Relaxed structures from a DFT study of these cases:
- an O vacancy with added F near the interface of amorphous SiO2 on amorphous InGaZnO4 (model 2)
- an O vacancy near the interface of amorphous SiO2 on amorphous InGaZnO4 (model 2)

They can include metastable forms and reference structures, such as a clean host or a free molecule. Learned potentials proposed many of the starting structures, and made any amorphous part.

A periodic cell (FGa20In20O149Si35Zn20, net moment 1 μB), relaxed in r2SCAN:
245
Lattice="11 0 0 0 11 0 0 0 26.7144" pbc="T T T"
In 0.002 9.029 0.088
O 3.526 9.061 0.146
O 6.998 1.474 0.201
Zn 9.044 1.184 0.265
O 7.287 3.978 0.511
Zn 10.724 3.559 0.618
O 6.711 6.891 0.702
O 6.809 9.492 0.863
Zn 5.907 0.183 1.004
O 9.757 10.553 1
Ga 2.545 10.525 1.123
Zn 2.641 7.564 1.236
O 9.709 7.797 1.303
Zn 2.31 2.547 1.739
O 3.931 6.26 1.701
O 4.234 0.047 1.803
O 9.522 2.459 1.813
O 1.478 9.16 1.845
F 9.143 5.28 1.933
O 0.993 4.072 2.034
O 1.62 0.838 2.188
In 8.472 9.253 2.255
Zn 10.553 0.738 2.48
In 7.85 3.431 2.615
In 5.712 6.668 2.566
Zn 10.617 6.748 2.569
O 3.556 3.339 2.892
O 1.466 6.838 3.003
In 2.812 5.232 3.188
O 6.573 1.974 3.362
O 7.457 7.659 3.386
O 6.731 5.031 3.538
Ga 4.57 10.255 3.46
O 8.927 10.834 3.535
Ga 1.71 8.575 3.688
In 0.018 3.609 3.819
O 3.603 8.725 3.773
O 6.369 10.193 3.75
Zn 4.762 2.34 3.967
Zn 1.893 0.817 4.314
O 0.129 1.628 4.264
Ga 8.271 6.091 4.298
O 9.079 4.144 4.392
O 4.457 6.21 4.435
O 3.851 0.586 4.514
Ga 7.354 0.676 4.452
O 10.001 6.737 4.472
O 0.928 9.971 4.644
O 1.529 4.63 5.077
Zn 6.925 8.715 5.079
Zn 10.057 0.036 5.176
Ga 5.705 5.015 5.255
O 4.529 3.562 5.543
Ga 3.811 7.661 5.523
O 1.88 7.735 5.616
O 8.644 1.359 5.651
O 7.033 6.574 5.741
O 5.159 8.927 6.045
Ga 2.745 3.584 6.119
In 0.278 6.305 6.14
O 8.377 9.581 6.054
O 6.207 0.91 6.245
O 2.322 1.777 6.264
In 9.049 3.242 6.433
O 6.969 4.162 6.419
In 4.336 0.03 6.527
Ga 1.095 9.452 6.483
O 10.986 10.943 6.95
O 4.224 6.61 7.085
O 9.528 5.305 7.168
O 2.72 9.845 7.248
Zn 7.903 0.38 7.303
Zn 6.151 2.614 7.313
Ga 7.697 5.728 7.299
Ga 0.872 1.471 7.42
O 10.898 3.027 7.444
O 10.838 8.276 7.421
Zn 5.7 7.812 7.631
Ga 9.008 8.789 7.559
O 2.854 4.111 7.868
O 8.055 2.26 8.138
O 1.115 6.077 8.189
O 7.91 7.438 8.23
Ga 3.04 5.947 8.346
O 4.4 0.63 8.583
Zn 0.04 4.493 8.732
Zn 3.341 2.495 8.848
O 8.376 10.087 8.777
O 5.414 3.024 9.038
O 1.668 1.41 9.087
O 7.158 5.21 9.053
Ga 0.665 7.792 9.201
O 5.354 8.8 9.17
In 3.47 9.753 9.202
O 2.583 7.739 9.527
Ga 8.593 2.689 9.826
O 4.163 5.737 9.839
Ga 8.636 6.148 9.798
Ga 5.63 4.608 9.945
O 0.53 9.555 10.026
Zn 9.852 10.549 9.983
O 10.197 7.137 10.09
O 9.956 1.488 10.162
O 9.454 4.385 10.172
In 7.009 8.982 10.354
In 5.211 1.316 10.475
Ga 0.688 1.986 10.508
O 3.652 2.672 10.834
O 1.009 3.823 10.784
O 7.355 2.164 11.12
Ga 3.703 7.103 11.123
O 3.491 10.653 11.087
O 7.845 7.123 11.165
O 6.092 10.64 11.385
O 8.74 9.757 11.518
Ga 2.702 3.953 11.634
O 5.896 4.736 11.769
In 1.559 10.13 11.754
Zn 10.533 4.647 11.911
O 5.294 7.866 11.91
O 0.893 1.111 12.099
O 2.96 5.715 12.232
In 9.644 7.957 12.208
O 2.705 8.3 12.255
In 7.675 0.441 12.432
Zn 6.91 3.388 12.69
O 10.793 6.326 12.732
In 6.677 6.414 12.783
In 4.397 9.661 12.777
Zn 1.465 7.068 13.15
O 0.301 9.057 13.314
O 2.557 3.438 13.405
O 6.189 1.822 13.499
O 8.072 4.744 13.539
O 10.336 3.483 13.608
O 8.176 7.578 13.819
O 2.431 10.504 13.81
O 9.019 0.758 13.857
In 0.943 2.107 13.888
In 3.45 5.083 14.249
O 5.566 10.466 14.252
O 5.274 6.199 14.425
Si 1.134 9.856 14.496
Si 9.166 4.104 14.579
Si 5.604 0.99 14.773
O 0.171 0.069 15.022
O 2.15 6.513 15.064
O 4.152 1.567 15.23
Si 9.53 10.995 15.152
Si 8.169 8.113 15.345
O 8.945 9.514 15.319
O 8.298 3.029 15.43
O 4.023 8.226 15.618
O 1.626 2.488 15.733
Si 5.296 7.228 15.713
O 9.847 5.026 15.751
O 6.604 8.132 15.792
O 1.437 8.922 15.772
O 6.59 1.159 16.066
Si 3.152 2.429 16.136
Si 2.514 7.763 16.05
O 3.854 4.005 16.154
O 9.185 0.789 16.507
Si 7.983 1.861 16.495
O 8.886 7.259 16.498
O 5.093 6.229 16.974
Si 9.385 5.847 17.075
Si 4.637 4.749 17.426
O 2.541 7.496 17.631
O 3.16 1.959 17.67
O 5.899 3.878 17.844
O 8.201 5.09 17.88
O 7.983 2.438 18.001
O 10.537 6.157 18.169
O 0.743 0.78 18.411
Si 7.385 3.842 18.495
O 3.62 4.83 18.652
Si 2.014 1.771 18.786
Si 2.563 7.913 19.194
O 1.388 3.182 19.265
O 9.862 9.774 19.269
O 2.979 9.451 19.452
Si 10.852 0.052 19.569
Si 10.842 6.542 19.721
O 1.113 7.531 19.775
O 2.89 1.078 19.965
O 3.63 7.04 20.018
O 7.353 3.861 20.102
Si 3.782 5.449 20.149
O 9.924 1.135 20.364
O 9.678 7.423 20.445
O 0.118 5.144 20.515
Si 2.556 10.602 20.524
Si 9.287 8.989 20.616
O 0.959 10.509 20.636
Si 1.25 3.986 20.665
O 5.244 5.235 20.72
O 2.646 4.732 21.037
O 7.696 9.054 20.979
Si 6.503 4.468 21.341
Si 9.397 0.591 21.807
O 0.984 2.859 21.795
O 9.822 9.977 21.849
O 7.774 0.543 21.913
O 3.197 10.48 21.974
O 7.395 5.533 22.129
Si 7.241 10.018 22.236
O 5.918 3.293 22.279
O 5.651 9.884 22.33
O 10.041 1.514 22.959
Si 4.401 10.632 23.017
Si 0.463 2.266 23.196
O 4.875 1.136 23.347
O 8.857 7.42 23.342
O 9.631 4.998 23.359
Si 8.274 5.9 23.428
Si 5.329 2.652 23.619
O 7.84 9.728 23.726
O 1.386 1.228 24.049
O 3.98 3.391 24.194
O 0.468 3.493 24.234
O 0.94 6.022 24.271
Si 8.886 8.667 24.377
O 3.893 9.955 24.384
Si 10.775 4.912 24.473
O 6.48 2.793 24.765
O 7.492 5.621 24.785
O 3.209 7.382 24.787
O 10.307 9.181 24.863
Si 2.057 6.4 25.382
O 5.579 8.334 25.432
Si 3.996 8.686 25.37
Si 1.22 1.29 25.678
Si 3.482 3.552 25.726
O 8.162 8.124 25.765
O 2.76 4.987 25.906
O 10.195 4.933 26.014
O 10.805 1.866 26.226
O 2.404 2.383 26.256
O 1.536 10.827 26.285
Si 6.388 2.922 26.382
Si 6.736 8.252 26.524
In 8.347 5.792 26.643
O 1.299 7.174 26.581
O 4.789 3.223 26.674

A periodic cell (FGa20In20O149Si35Zn20, charge +1), relaxed in r2SCAN:
245
Lattice="11 0 0 0 11 0 0 0 26.7144" pbc="T T T"
O 1.365 7.013 0.051
In 0.051 9.064 0.094
O 6.963 1.325 0.21
O 3.558 9.124 0.173
Zn 8.963 1.067 0.267
O 7.218 3.853 0.492
Zn 10.564 3.439 0.555
O 6.733 6.833 0.679
O 6.924 9.408 0.938
O 9.794 10.522 1.037
Zn 5.943 0.036 1.138
Ga 2.536 10.596 1.156
Zn 2.795 7.669 1.313
O 9.918 7.747 1.318
Zn 2.169 2.679 1.667
Zn 0.129 6.307 1.692
O 4.022 6.298 1.748
O 9.43 2.39 1.784
F 9.03 5.256 1.841
O 4.22 0.072 1.854
O 0.762 4.263 1.92
O 1.518 9.19 1.859
O 1.576 0.928 2.159
In 8.667 9.139 2.293
Zn 10.509 0.78 2.507
In 7.851 3.46 2.631
In 5.814 6.705 2.579
O 3.348 3.382 2.934
O 1.496 6.812 3.001
In 2.94 5.351 3.322
O 6.529 2.025 3.362
O 7.52 7.689 3.409
Ga 4.508 10.274 3.518
O 8.907 10.821 3.541
O 6.771 5.064 3.554
Ga 1.603 8.545 3.699
In 0.071 3.73 3.837
O 3.526 8.76 3.816
O 6.315 10.233 3.757
Zn 4.694 2.394 3.898
Zn 1.857 0.867 4.289
O 0.123 1.734 4.252
Ga 8.383 6.154 4.314
Ga 7.314 0.708 4.436
O 9.122 4.204 4.39
O 3.806 0.648 4.521
O 4.528 6.313 4.467
O 10.016 6.864 4.642
O 0.883 10.006 4.627
O 1.547 4.689 5.103
Zn 6.928 8.765 5.075
Zn 10.025 0.063 5.175
Ga 5.759 5.065 5.252
O 4.504 3.662 5.446
Ga 3.793 7.751 5.549
O 8.617 1.407 5.614
O 1.851 7.775 5.629
O 7.049 6.593 5.743
O 5.163 8.997 6.048
Ga 2.761 3.629 6.128
O 8.357 9.64 6.079
O 6.186 0.955 6.25
In 0.249 6.363 6.195
O 2.342 1.825 6.286
In 9.051 3.268 6.431
O 6.973 4.175 6.427
In 4.303 0.108 6.536
Ga 1.076 9.494 6.474
O 10.981 10.998 6.927
O 4.199 6.695 7.096
O 9.51 5.303 7.243
O 2.707 9.883 7.237
Zn 7.892 0.394 7.291
Zn 6.184 2.631 7.342
Ga 7.693 5.756 7.308
Ga 0.875 1.511 7.418
O 10.909 3.069 7.419
O 10.827 8.335 7.455
Zn 5.725 7.859 7.618
Ga 8.989 8.817 7.574
O 2.893 4.163 7.867
O 8.071 2.266 8.136
O 1.099 6.096 8.191
O 7.865 7.478 8.216
Ga 3.032 6.005 8.35
O 4.386 0.656 8.593
Zn 0.007 4.515 8.745
O 8.357 10.11 8.79
Zn 3.332 2.537 8.855
O 5.414 3.044 9.043
O 1.663 1.446 9.084
O 7.143 5.234 9.053
Ga 0.643 7.822 9.213
O 5.339 8.813 9.173
In 3.467 9.768 9.194
O 2.559 7.763 9.517
Ga 8.58 2.682 9.839
O 4.162 5.774 9.835
Ga 8.622 6.137 9.818
Ga 5.616 4.631 9.949
O 0.495 9.57 10.049
Zn 9.817 10.562 10.016
O 10.169 7.144 10.07
O 9.955 1.498 10.158
O 9.432 4.38 10.192
In 6.983 8.979 10.37
In 5.197 1.336 10.483
Ga 0.682 1.998 10.513
O 3.65 2.703 10.832
O 0.995 3.84 10.775
O 7.335 2.155 11.12
Ga 3.704 7.113 11.132
O 3.471 10.664 11.078
O 7.831 7.123 11.17
O 6.062 10.652 11.375
O 8.703 9.755 11.532
Ga 2.68 3.965 11.642
O 5.895 4.746 11.765
In 1.547 10.141 11.757
Zn 10.518 4.642 11.927
O 5.295 7.883 11.911
O 0.894 1.126 12.1
O 2.96 5.721 12.233
In 9.627 7.965 12.217
O 2.698 8.306 12.242
In 7.62 0.428 12.467
Zn 6.908 3.395 12.689
O 10.791 6.338 12.705
In 6.668 6.416 12.795
In 4.375 9.669 12.779
Zn 1.458 7.073 13.147
O 0.297 9.058 13.305
O 2.533 3.446 13.405
O 6.162 1.844 13.497
O 8.07 4.745 13.532
O 10.328 3.485 13.607
O 9.011 0.743 13.842
O 8.171 7.569 13.823
O 2.43 10.497 13.805
In 0.928 2.106 13.901
O 5.577 10.482 14.221
In 3.436 5.08 14.258
O 5.26 6.199 14.421
Si 1.128 9.855 14.493
Si 9.156 4.104 14.582
Si 5.589 1.001 14.772
O 0.166 0.073 15.004
O 2.134 6.518 15.043
Si 9.524 10.984 15.14
O 4.136 1.563 15.231
Si 8.159 8.107 15.35
O 8.954 9.498 15.309
O 8.291 3.018 15.417
O 4.008 8.228 15.603
O 1.615 2.485 15.74
Si 5.283 7.231 15.709
O 9.833 5.025 15.752
O 6.589 8.141 15.776
O 1.424 8.922 15.769
Si 2.501 7.76 16.041
O 6.584 1.153 16.055
Si 3.14 2.427 16.146
O 3.834 4.007 16.155
O 9.18 0.777 16.493
Si 7.979 1.85 16.485
O 8.855 7.247 16.509
O 5.078 6.232 16.969
Si 9.378 5.841 17.085
Si 4.64 4.746 17.418
O 2.528 7.468 17.613
O 3.16 1.956 17.677
O 5.915 3.869 17.778
O 8.213 5.073 17.906
O 7.988 2.418 17.99
O 10.54 6.163 18.163
O 0.744 0.783 18.421
Si 7.378 3.818 18.478
O 3.657 4.805 18.671
Si 2.021 1.764 18.8
Si 2.566 7.899 19.174
O 1.402 3.177 19.282
O 9.863 9.774 19.275
O 2.968 9.444 19.405
Si 10.854 0.05 19.576
Si 10.848 6.537 19.717
O 1.128 7.513 19.775
O 2.898 1.062 19.974
O 3.65 7.042 19.992
O 7.291 3.797 20.08
Si 3.794 5.453 20.158
O 9.926 1.132 20.374
O 9.693 7.421 20.45
O 0.111 5.137 20.511
Si 2.561 10.575 20.504
Si 9.3 8.984 20.622
O 0.964 10.497 20.636
Si 1.254 3.993 20.671
O 5.242 5.246 20.771
O 2.642 4.754 21.042
O 7.713 9.034 21.001
Si 6.507 4.448 21.333
Si 9.395 0.587 21.815
O 0.989 2.88 21.817
O 7.774 0.522 21.94
O 9.833 9.976 21.858
O 3.22 10.396 21.941
O 7.485 5.502 22.037
O 5.938 3.304 22.318
Si 7.265 9.988 22.265
O 5.68 9.821 22.376
O 10.03 1.527 22.962
Si 4.405 10.575 22.997
Si 0.456 2.265 23.199
O 4.853 1.096 23.281
O 8.887 7.401 23.327
O 9.69 5.005 23.356
Si 8.312 5.879 23.36
Si 5.322 2.595 23.608
O 7.883 9.704 23.754
O 1.366 1.2 24.044
O 3.968 3.314 24.208
O 0.477 3.47 24.273
O 0.988 5.999 24.387
Si 8.926 8.629 24.382
O 3.882 9.913 24.371
Si 10.8 4.902 24.497
O 7.452 5.56 24.665
O 6.452 2.675 24.781
O 3.233 7.354 24.931
O 10.352 9.138 24.874
Si 4.031 8.696 25.41
Si 2.121 6.321 25.498
O 5.619 8.376 25.488
Si 1.166 1.245 25.663
Si 3.477 3.451 25.736
O 8.207 8.052 25.762
O 2.834 4.912 25.973
O 10.162 4.919 26.022
O 10.725 1.777 26.192
O 2.319 2.36 26.268
O 1.524 10.8 26.293
Si 6.342 2.757 26.395
In 8.214 5.624 26.539
Si 6.803 8.224 26.546
O 4.744 3.041 26.7

A periodic cell (FGa20In20O149Si35Zn20, charge +1), relaxed in r2SCAN:
245
Lattice="11 0 0 0 11 0 0 0 26.7144" pbc="T T T"
O 4.747 3.068 0.002
O 1.373 7.015 0.044
In 0.04 9.066 0.096
O 6.962 1.35 0.248
O 3.542 9.104 0.18
Zn 8.956 1.054 0.261
Zn 10.578 3.407 0.54
O 7.219 3.882 0.531
O 6.743 6.861 0.717
O 6.934 9.434 0.953
O 9.781 10.513 1.041
Ga 2.539 10.583 1.149
Zn 5.978 0.076 1.252
Zn 2.806 7.662 1.335
O 9.903 7.724 1.32
Zn 0.175 6.299 1.618
Zn 2.204 2.664 1.653
O 4.033 6.261 1.726
O 9.42 2.388 1.763
O 1.469 9.195 1.829
O 4.212 0.055 1.864
O 0.759 4.263 1.885
F 8.936 5.361 1.998
O 1.574 0.927 2.136
In 8.657 9.132 2.317
Zn 10.513 0.771 2.491
In 5.8 6.691 2.606
In 7.829 3.396 2.657
O 3.316 3.366 2.981
O 1.502 6.811 2.956
In 2.939 5.351 3.318
O 6.493 1.984 3.352
O 7.527 7.649 3.461
Ga 4.492 10.249 3.537
O 8.895 10.818 3.546
O 6.811 5.093 3.638
Ga 1.532 8.555 3.664
O 3.464 8.748 3.726
O 6.311 10.204 3.728
In 0.14 3.708 3.822
Zn 4.686 2.412 3.96
Ga 8.557 6.044 3.957
O 0.129 1.721 4.23
Zn 1.865 0.861 4.269
O 9.174 4.152 4.312
O 4.509 6.339 4.435
O 3.803 0.65 4.512
Ga 7.286 0.677 4.462
O 10.02 6.862 4.591
O 0.861 10.035 4.603
O 1.558 4.703 5.1
Zn 6.887 8.72 5.117
Zn 10.033 0.106 5.157
Ga 5.746 5.162 5.336
O 4.518 3.71 5.492
Ga 3.695 7.777 5.481
O 8.605 1.416 5.598
O 1.766 7.806 5.558
O 5.03 9.06 5.947
O 6.67 6.751 6.112
O 8.303 9.622 6.104
O 6.172 0.973 6.221
Ga 2.759 3.648 6.152
In 0.218 6.377 6.196
O 2.348 1.835 6.278
In 9.056 3.281 6.407
O 7.033 4.225 6.389
In 4.277 0.123 6.532
Ga 1.061 9.512 6.464
O 10.964 0.013 6.911
O 3.971 6.707 7.022
O 9.523 5.294 7.137
O 2.676 9.901 7.247
Zn 7.875 0.411 7.294
Zn 6.195 2.683 7.294
Ga 7.726 5.805 7.333
Ga 0.881 1.51 7.417
O 10.912 3.064 7.4
Zn 5.577 7.769 7.478
O 10.856 8.352 7.46
Ga 9.03 8.855 7.586
O 2.83 4.149 7.9
O 8.065 2.283 8.118
O 1.055 6.102 8.199
Ga 2.968 5.995 8.368
O 8.189 7.412 8.352
O 4.41 0.636 8.586
Zn 0.039 4.487 8.741
O 8.359 10.141 8.787
Zn 3.338 2.525 8.866
O 5.403 3.068 8.995
O 5.41 8.76 9.034
O 1.667 1.449 9.079
O 7.179 5.245 9.061
Ga 0.648 7.837 9.241
In 3.528 9.724 9.168
O 2.564 7.757 9.53
Ga 8.591 2.698 9.819
O 4.174 5.779 9.8
Ga 8.704 6.173 9.818
Ga 5.642 4.65 9.919
O 0.49 9.592 10.03
Zn 9.808 10.575 10.041
O 9.96 1.51 10.146
O 9.476 4.383 10.158
O 10.313 7.075 10.232
In 7.01 8.94 10.311
In 5.258 1.346 10.44
Ga 0.688 1.989 10.515
O 3.681 2.66 10.835
O 1.026 3.823 10.792
O 7.341 2.147 11.094
Ga 3.7 7.085 11.129
O 3.481 10.604 11.05
O 7.868 7.116 11.177
O 6.077 10.624 11.303
O 8.709 9.732 11.525
Ga 2.717 3.922 11.65
O 5.899 4.737 11.745
In 1.559 10.119 11.736
Zn 10.561 4.667 11.92
O 5.304 7.873 11.853
O 0.908 1.107 12.094
O 2.978 5.687 12.224
In 9.647 7.944 12.253
O 2.702 8.268 12.259
In 7.603 0.386 12.454
Zn 6.921 3.388 12.668
O 10.774 6.299 12.842
In 6.681 6.408 12.772
In 4.384 9.645 12.752
Zn 1.46 7.045 13.159
O 0.304 9.058 13.287
O 2.568 3.419 13.415
O 6.163 1.839 13.472
O 8.078 4.735 13.521
O 10.337 3.464 13.598
O 8.991 0.712 13.833
O 8.158 7.569 13.828
O 2.446 10.483 13.788
In 0.938 2.096 13.893
O 5.612 10.473 14.169
In 3.457 5.071 14.255
O 5.27 6.215 14.401
Si 1.14 9.848 14.474
Si 9.17 4.096 14.569
Si 5.605 0.987 14.747
O 0.173 0.067 14.981
O 2.162 6.501 15.059
Si 9.531 10.969 15.129
O 4.15 1.526 15.232
O 8.979 9.478 15.323
O 8.297 3.014 15.408
Si 8.162 8.098 15.357
O 4.019 8.235 15.599
O 1.632 2.459 15.736
O 9.845 5.009 15.749
Si 5.292 7.234 15.699
O 1.43 8.911 15.748
O 6.594 8.148 15.791
O 6.602 1.132 16.029
Si 2.515 7.759 16.038
Si 3.157 2.405 16.137
O 3.86 3.982 16.142
O 9.197 0.773 16.478
Si 7.99 1.839 16.468
O 8.848 7.223 16.51
O 5.079 6.22 16.947
Si 9.392 5.825 17.081
Si 4.65 4.735 17.408
O 2.543 7.492 17.616
O 3.171 1.953 17.677
O 5.926 3.872 17.79
O 8.242 5.048 17.917
O 7.983 2.397 17.979
O 10.554 6.168 18.156
O 0.755 0.779 18.422
Si 7.392 3.8 18.479
O 3.656 4.801 18.654
Si 2.03 1.763 18.798
Si 2.584 7.902 19.18
O 1.403 3.17 19.287
O 9.872 9.778 19.279
O 2.988 9.443 19.434
Si 10.865 0.051 19.58
Si 10.858 6.541 19.71
O 1.144 7.509 19.778
O 2.906 1.066 19.977
O 3.67 7.033 19.986
O 7.311 3.778 20.084
Si 3.801 5.441 20.143
O 9.938 1.134 20.38
O 9.706 7.425 20.45
O 0.113 5.14 20.507
Si 2.571 10.583 20.517
Si 9.308 8.986 20.624
O 0.974 10.5 20.642
Si 1.255 3.997 20.668
O 5.245 5.209 20.757
O 2.646 4.755 21.032
O 7.72 9.033 21.004
Si 6.517 4.43 21.329
Si 9.401 0.587 21.816
O 0.983 2.904 21.833
O 7.779 0.522 21.939
O 9.838 9.977 21.863
O 7.475 5.5 22.04
O 3.224 10.428 21.961
O 5.964 3.29 22.33
Si 7.268 9.989 22.263
O 5.682 9.821 22.372
O 10.03 1.528 22.968
Si 4.417 10.579 23.012
Si 0.449 2.278 23.207
O 4.889 1.089 23.322
O 8.869 7.4 23.336
O 9.662 5.003 23.387
Si 8.287 5.881 23.37
Si 5.349 2.594 23.627
O 7.878 9.709 23.758
O 1.375 1.218 24.038
O 3.99 3.315 24.213
O 0.448 3.473 24.299
O 0.967 6 24.397
Si 8.915 8.63 24.387
O 3.89 9.909 24.381
Si 10.778 4.907 24.52
O 7.423 5.57 24.676
O 6.471 2.695 24.81
O 3.231 7.354 24.918
O 10.344 9.131 24.877
Si 4.027 8.691 25.417
Si 2.121 6.323 25.488
O 5.614 8.37 25.512
Si 1.179 1.24 25.657
Si 3.486 3.458 25.735
O 8.197 8.058 25.772
O 2.83 4.913 25.958
O 10.141 4.934 26.058
O 10.733 1.757 26.19
O 2.331 2.361 26.265
O 1.538 10.794 26.276
Si 6.347 2.778 26.422
In 8.195 5.654 26.546
Si 6.8 8.248 26.57

A periodic cell (FGa20In20O149Si35Zn20, charge +1), relaxed in r2SCAN:
245
Lattice="11 0 0 0 11 0 0 0 26.7144" pbc="T T T"
In 0.003 9.059 0.095
O 6.993 1.479 0.224
O 3.537 9.091 0.153
Zn 9.042 1.216 0.27
O 7.28 3.973 0.513
Zn 10.728 3.592 0.611
O 6.707 6.884 0.701
O 6.811 9.484 0.866
Zn 5.889 0.16 0.962
O 9.756 10.592 1.01
Ga 2.549 10.55 1.128
Zn 2.65 7.593 1.228
O 9.729 7.862 1.345
Zn 2.317 2.573 1.723
O 3.93 6.285 1.71
O 4.237 0.073 1.81
O 9.538 2.501 1.836
F 9.119 5.323 1.932
O 1.494 9.184 1.857
O 0.995 4.107 2.036
O 1.628 0.865 2.202
In 8.469 9.29 2.26
Zn 10.562 0.757 2.479
In 7.847 3.453 2.612
In 5.717 6.682 2.563
Zn 10.624 6.778 2.569
O 3.526 3.355 2.926
O 1.466 6.86 3.018
In 2.804 5.257 3.186
O 6.575 2.019 3.399
O 7.454 7.681 3.383
O 6.734 5.05 3.537
Ga 4.575 10.283 3.465
O 8.924 10.867 3.542
Ga 1.718 8.599 3.689
In 0.003 3.613 3.791
O 3.609 8.752 3.792
O 6.373 10.221 3.755
Zn 4.757 2.366 3.982
Zn 1.897 0.844 4.318
O 0.128 1.647 4.271
Ga 8.272 6.11 4.287
O 9.086 4.163 4.395
O 4.457 6.232 4.432
O 3.857 0.606 4.529
Ga 7.356 0.704 4.462
O 10.002 6.749 4.473
O 0.932 9.989 4.646
O 1.496 4.648 5.077
Zn 6.931 8.736 5.073
Zn 10.055 0.054 5.178
Ga 5.704 5.039 5.253
O 4.516 3.598 5.55
Ga 3.816 7.684 5.527
O 1.879 7.747 5.626
O 8.649 1.385 5.662
O 7.033 6.587 5.723
O 5.17 8.947 6.05
O 8.384 9.603 6.044
Ga 2.728 3.616 6.116
In 0.269 6.325 6.141
O 6.213 0.929 6.251
O 2.309 1.811 6.254
In 9.047 3.269 6.44
O 6.969 4.181 6.413
In 4.354 0.032 6.531
Ga 1.094 9.471 6.482
O 10.988 10.962 6.947
O 9.524 5.335 7.147
O 4.234 6.634 7.082
O 2.722 9.863 7.242
Zn 7.914 0.404 7.311
Zn 6.155 2.635 7.31
Ga 7.698 5.754 7.285
Ga 0.866 1.495 7.412
O 10.894 3.054 7.448
O 10.826 8.294 7.409
Zn 5.724 7.831 7.632
Ga 8.994 8.807 7.557
O 2.84 4.144 7.866
O 8.053 2.284 8.14
O 1.106 6.093 8.174
O 7.86 7.47 8.195
Ga 3.038 5.985 8.339
O 4.399 0.647 8.578
Zn 3.337 2.52 8.836
Zn 0.08 4.491 8.763
O 8.367 10.102 8.773
O 5.405 3.048 9.024
O 7.164 5.222 9.036
O 1.67 1.429 9.073
Ga 0.65 7.806 9.189
O 5.339 8.814 9.168
In 3.464 9.77 9.199
O 2.568 7.751 9.505
Ga 8.59 2.69 9.833
O 4.17 5.767 9.825
Ga 8.63 6.135 9.809
Ga 5.63 4.629 9.932
O 10.166 7.156 10.048
O 0.508 9.562 10.024
Zn 9.827 10.557 9.999
O 9.959 1.495 10.146
O 9.451 4.386 10.175
In 6.98 8.98 10.371
In 5.209 1.341 10.467
Ga 0.69 1.989 10.5
O 3.647 2.689 10.821
O 1.005 3.837 10.754
O 7.342 2.163 11.113
Ga 3.707 7.112 11.121
O 3.471 10.664 11.077
O 7.834 7.123 11.158
O 6.066 10.658 11.367
O 8.707 9.759 11.518
Ga 2.694 3.964 11.627
O 5.907 4.748 11.749
In 1.545 10.136 11.747
Zn 10.525 4.641 11.918
O 5.299 7.888 11.901
O 0.892 1.123 12.091
O 2.967 5.72 12.223
In 9.63 7.968 12.204
O 2.701 8.305 12.235
In 7.624 0.435 12.459
Zn 6.913 3.4 12.684
O 10.801 6.343 12.682
In 6.672 6.419 12.787
In 4.374 9.672 12.779
Zn 1.464 7.075 13.146
O 0.295 9.063 13.295
O 2.532 3.448 13.39
O 6.162 1.851 13.49
O 8.075 4.755 13.521
O 10.333 3.495 13.601
O 9.014 0.764 13.832
O 8.176 7.579 13.809
O 2.426 10.501 13.797
In 0.93 2.109 13.89
O 5.581 10.491 14.216
In 3.432 5.08 14.254
O 5.258 6.201 14.407
Si 1.123 9.86 14.484
Si 9.161 4.117 14.576
Si 5.591 1.01 14.767
O 0.162 0.08 14.997
O 2.137 6.522 15.047
Si 9.519 0.004 15.134
O 4.133 1.562 15.227
Si 8.16 8.12 15.336
O 8.937 9.522 15.293
O 8.29 3.036 15.412
O 4.01 8.233 15.589
O 1.617 2.497 15.727
O 9.836 5.042 15.743
Si 5.283 7.233 15.695
O 6.59 8.14 15.762
O 1.421 8.925 15.757
Si 2.504 7.771 16.039
O 6.583 1.172 16.051
Si 3.14 2.431 16.142
O 3.845 4.006 16.147
O 9.177 0.798 16.486
Si 7.976 1.872 16.485
O 8.871 7.27 16.492
O 5.078 6.235 16.954
Si 9.375 5.86 17.075
Si 4.63 4.756 17.419
O 2.539 7.508 17.616
O 3.148 1.964 17.673
O 5.896 3.885 17.825
O 8.192 5.098 17.875
O 7.98 2.446 17.989
O 10.526 6.172 18.166
O 0.732 0.793 18.419
Si 7.377 3.848 18.488
O 3.617 4.838 18.646
Si 2.006 1.779 18.797
Si 2.559 7.925 19.183
O 1.385 3.193 19.272
O 9.85 9.791 19.279
O 2.972 9.464 19.439
Si 10.844 0.064 19.58
Si 10.837 6.556 19.719
O 1.111 7.542 19.762
O 2.884 1.086 19.973
O 3.63 7.054 20.003
O 7.338 3.857 20.094
Si 3.779 5.463 20.142
O 9.923 1.148 20.381
O 0.114 5.159 20.514
O 9.678 7.437 20.451
Si 2.551 10.605 20.523
Si 9.284 9.001 20.627
O 0.954 10.512 20.639
Si 1.248 4.003 20.667
O 5.242 5.249 20.712
O 2.644 4.752 21.035
O 7.694 9.063 20.997
Si 6.502 4.483 21.331
Si 9.399 0.601 21.824
O 0.984 2.884 21.806
O 7.777 0.553 21.943
O 9.821 9.986 21.865
O 3.192 10.469 21.972
O 7.411 5.552 22.097
O 5.921 3.326 22.294
O 5.652 9.9 22.348
Si 7.242 10.027 22.253
O 10.047 1.526 22.976
Si 4.393 10.647 23.013
Si 0.465 2.285 23.203
O 4.845 1.162 23.325
O 9.63 4.999 23.358
Si 8.274 5.905 23.407
O 8.872 7.421 23.351
Si 5.316 2.668 23.617
O 7.834 9.722 23.747
O 1.389 1.249 24.064
O 3.974 3.413 24.206
O 0.472 3.508 24.251
O 0.934 6.043 24.283
Si 8.889 8.667 24.384
O 3.897 9.984 24.395
Si 10.773 4.928 24.472
O 6.461 2.777 24.776
O 7.468 5.614 24.75
O 3.204 7.406 24.802
O 10.302 9.198 24.88
Si 2.052 6.423 25.391
O 5.581 8.345 25.438
Si 3.999 8.709 25.371
Si 1.214 1.313 25.687
Si 3.477 3.575 25.733
O 8.171 8.101 25.775
O 2.755 5.01 25.923
O 10.184 4.955 26.015
O 10.802 1.891 26.245
O 2.396 2.408 26.276
O 1.528 10.851 26.303
Si 6.372 2.917 26.388
Si 6.74 8.246 26.523
In 8.313 5.769 26.605
O 1.295 7.196 26.595
O 4.778 3.236 26.691
